Relaxed structures: Pm-3m YZn(111) on Pnma PbCl2(001)

3 cells of YZn(111) on 2 of PbCl2(001), with [11-2] along [1-10]; the film is strained by +4.0% and +0.4% in the plane and −1.2% along its normal. The learned potential PET-MAD placed the film on the substrate, for up to three pairs of terminations. DFT then relaxed up to 6 Å on each side of the interface, with the rest of the substrate held and the rest of the film rigid, and the same atoms of each slab alone.

The interface (32 Cl, 16 Pb, 18 Y and 18 Zn atoms), relaxed in r2SCAN+rVV10:
84
Lattice="4.524 7.5669 0 -4.524 7.5669 0 0 0 43.2" pbc="T T F"
Cl -1.133 7.47 6.801
Cl 3.391 7.47 6.801
Cl 1.132 2.604 7.455
Cl 1.132 10.171 7.455
Pb -3.395 5.754 7.557
Pb 1.129 5.754 7.557
Cl -1.134 4.725 8.993
Pb -1.131 9.331 8.989
Pb 3.393 9.331 8.989
Cl -1.134 12.292 8.993
Cl -3.392 7.31 9.778
Cl 1.132 7.31 9.778
Cl 1.132 3.644 11.391
Cl 1.133 11.211 11.391
Pb -1.131 5.584 11.97
Pb -1.131 13.151 11.97
Cl -1.131 8.643 12.168
Cl 3.393 8.643 12.168
Cl -3.393 6.49 13.526
Cl 1.131 6.49 13.526
Pb 1.131 1.983 13.723
Pb 1.131 9.55 13.723
Cl -1.131 3.947 14.316
Cl -1.131 11.514 14.316
Cl -1.131 7.73 15.905
Cl 3.393 7.73 15.905
Pb -3.393 5.766 16.497
Pb 1.131 5.766 16.497
Cl 1.131 2.707 16.695
Cl 1.131 10.274 16.695
Cl -1.131 4.86 18.053
Cl -1.131 12.427 18.053
Pb -1.131 9.367 18.25
Pb 3.393 9.367 18.25
Cl -3.362 7.398 18.843
Cl 1.114 7.407 18.82
Cl 1.093 11.454 20.404
Cl 1.132 3.993 20.48
Pb 3.266 5.584 20.916
Pb -1.224 5.862 20.909
Cl 3.385 8.63 21.102
Cl -1.124 8.778 21.206
Pb 1.262 9.575 22.587
Cl 1.024 6.603 22.883
Cl -1.08 3.996 23.148
Cl -3.138 6.511 23.063
Cl -1.055 11.616 23.651
Pb -0.537 1.278 24.668
Y -2.287 5.153 25.195
Y 1.527 7.211 25.383
Y -2.336 10.137 25.408
Zn 0.625 9.94 26.598
Zn 0.528 4.875 26.77
Zn -3.809 7.482 26.762
Y -0.97 12.62 27.607
Y -1.041 2.4 27.651
Y -1.002 7.537 27.706
Zn -2.521 4.995 28.456
Zn -2.543 10.083 28.538
Zn 1.939 7.495 28.581
Y 0.492 10.08 29.642
Y 0.464 4.982 29.696
Y -4.009 7.529 29.72
Zn -0.988 2.469 30.641
Zn -0.996 12.561 30.617
Zn -0.94 7.549 30.661
Y -2.52 5.005 31.65
Y 2.004 7.527 31.65
Y -2.52 10.049 31.65
Zn 0.495 5.006 32.654
Zn -4.029 7.528 32.654
Zn 0.495 10.051 32.654
Y -1.014 2.481 33.626
Y -1.014 7.526 33.626
Y -1.014 12.57 33.626
Zn -2.511 5.007 34.817
Zn 2.013 7.529 34.817
Zn -2.511 10.052 34.817
Y 0.473 5.005 35.676
Y -4.05 7.527 35.676
Y 0.473 10.049 35.676
Zn -1.095 2.482 36.362
Zn -1.095 7.527 36.362
Zn -1.096 12.571 36.362

The strained slab of Pm-3m YZn(111) alone (18 Y and 18 Zn atoms), relaxed in r2SCAN+rVV10:
36
Lattice="4.524 7.5669 0 -4.524 7.5669 0 0 0 24" pbc="T T F"
Y -2.473 5.069 6.662
Y 2.051 7.599 6.662
Y -2.466 10.107 6.661
Zn 0.582 5.069 7.513
Zn -3.943 7.592 7.516
Zn 0.581 10.115 7.518
Y -0.992 2.55 8.585
Y -0.996 7.588 8.585
Y -1 12.637 8.586
Zn -2.531 5.069 9.598
Zn 1.993 7.594 9.597
Zn -2.529 10.112 9.598
Y 0.491 5.07 10.576
Y -4.035 7.591 10.574
Y 0.491 10.114 10.573
Zn -0.99 2.547 11.569
Zn -0.992 7.593 11.569
Zn -0.992 12.636 11.57
Y -2.524 5.069 12.609
Y 2 7.592 12.609
Y -2.524 10.114 12.609
Zn 0.491 5.071 13.614
Zn -4.033 7.593 13.614
Zn 0.491 10.115 13.614
Y -1.018 2.546 14.585
Y -1.018 7.59 14.585
Y -1.018 12.635 14.585
Zn -2.516 5.072 15.777
Zn 2.008 7.594 15.777
Zn -2.516 10.116 15.777
Y 0.469 5.069 16.636
Y -4.055 7.592 16.636
Y 0.469 10.114 16.636
Zn -1.1 2.547 17.321
Zn -1.1 7.591 17.321
Zn -1.1 12.636 17.321

The interface (32 Cl, 16 Pb, 18 Y and 18 Zn atoms), relaxed in r2SCAN+rVV10:
84
Lattice="4.524 7.5669 0 -4.524 7.5669 0 0 0 43.2" pbc="T T F"
Cl -1.133 7.47 6.99
Cl 3.391 7.47 6.99
Cl 1.132 2.604 7.644
Cl 1.132 10.171 7.644
Pb -3.395 5.754 7.745
Pb 1.129 5.754 7.745
Cl -1.134 4.725 9.181
Pb -1.131 9.331 9.177
Pb 3.393 9.331 9.177
Cl -1.134 12.292 9.181
Cl -3.392 7.31 9.967
Cl 1.132 7.31 9.967
Cl 1.132 3.644 11.58
Cl 1.133 11.211 11.58
Pb -1.131 5.584 12.159
Pb -1.131 13.151 12.159
Cl -1.131 8.643 12.356
Cl 3.393 8.643 12.356
Cl -3.393 6.49 13.714
Cl 1.131 6.49 13.714
Pb 1.131 1.983 13.912
Pb 1.131 9.55 13.912
Cl -1.131 3.947 14.504
Cl -1.131 11.514 14.504
Cl -1.131 7.73 16.094
Cl 3.393 7.73 16.094
Pb -3.393 5.766 16.686
Pb 1.131 5.766 16.686
Cl 1.131 2.707 16.884
Cl 1.131 10.274 16.884
Cl -1.131 4.86 18.242
Cl -1.131 12.427 18.242
Pb -1.131 9.367 18.439
Pb 3.393 9.367 18.439
Cl 1.128 7.396 18.964
Cl -3.378 7.374 19.09
Cl 1.18 3.838 20.581
Cl 0.915 11.448 20.718
Pb 3.371 5.645 21.143
Pb -1.378 5.68 21.064
Cl 3.26 8.848 21.238
Cl -0.973 8.415 21.491
Pb 1.048 1.789 22.666
Cl -3.429 6.421 23.154
Cl -0.181 5.031 23.626
Cl -1.4 11.296 23.552
Cl 2.364 7.072 23.82
Pb 1.871 10.439 24.736
Zn 0.235 3.021 25.415
Zn 0.563 7.951 25.38
Zn 0.405 12.888 25.358
Y -1.177 5.626 26.038
Y 3.524 7.895 26.013
Y -1.309 10.441 26.037
Zn 1.737 5.474 27.121
Zn -2.703 7.924 27.295
Zn 2.016 10.494 27.518
Y 0.374 8.021 28.215
Y 0.28 12.97 28.213
Y 0.371 3.007 28.282
Zn -1.202 5.468 29.135
Zn 3.372 8.069 29.161
Zn -1.165 10.502 29.228
Y 1.832 5.488 30.262
Y -2.693 7.994 30.263
Y 1.831 10.515 30.369
Zn 0.32 2.946 31.286
Zn 0.32 7.991 31.286
Zn 0.32 13.036 31.286
Y -1.196 5.468 32.3
Y 3.328 7.99 32.3
Y -1.196 10.512 32.3
Zn 1.821 5.47 33.285
Zn -2.703 7.992 33.285
Zn 1.821 10.514 33.285
Y 0.311 2.946 34.319
Y 0.311 7.991 34.319
Y 0.311 13.036 34.319
Zn -1.214 5.469 35.384
Zn 3.31 7.991 35.384
Zn -1.214 10.514 35.384
Y 1.811 5.472 36.188
Y -2.713 7.994 36.188
Y 1.811 10.516 36.188

The strained slab of Pm-3m YZn(111) alone (18 Y and 18 Zn atoms), relaxed in r2SCAN+rVV10:
36
Lattice="4.524 7.5669 0 -4.524 7.5669 0 0 0 24" pbc="T T F"
Zn 0.414 2.962 6.682
Zn 0.414 8.007 6.682
Zn 0.414 13.051 6.682
Y -1.171 5.485 7.386
Y 3.353 8.007 7.386
Y -1.171 10.529 7.386
Zn 1.829 5.485 8.172
Zn -2.695 8.007 8.172
Zn 1.829 10.529 8.172
Y 0.316 2.963 9.422
Y 0.316 8.007 9.422
Y 0.316 13.052 9.422
Zn -1.176 5.486 10.396
Zn 3.348 8.008 10.396
Zn -1.176 10.53 10.396
Y 1.829 5.486 11.39
Y -2.695 8.009 11.39
Y 1.829 10.531 11.39
Zn 0.311 2.966 12.416
Zn 0.311 8.011 12.416
Zn 0.311 13.055 12.416
Y -1.205 5.487 13.431
Y 3.319 8.009 13.431
Y -1.205 10.532 13.431
Zn 1.812 5.489 14.416
Zn -2.712 8.012 14.416
Zn 1.812 10.534 14.416
Y 0.302 2.966 15.449
Y 0.302 8.011 15.449
Y 0.302 13.055 15.449
Zn -1.223 5.489 16.515
Zn 3.301 8.011 16.515
Zn -1.223 10.533 16.515
Y 1.802 5.491 17.319
Y -2.722 8.014 17.319
Y 1.802 10.536 17.319
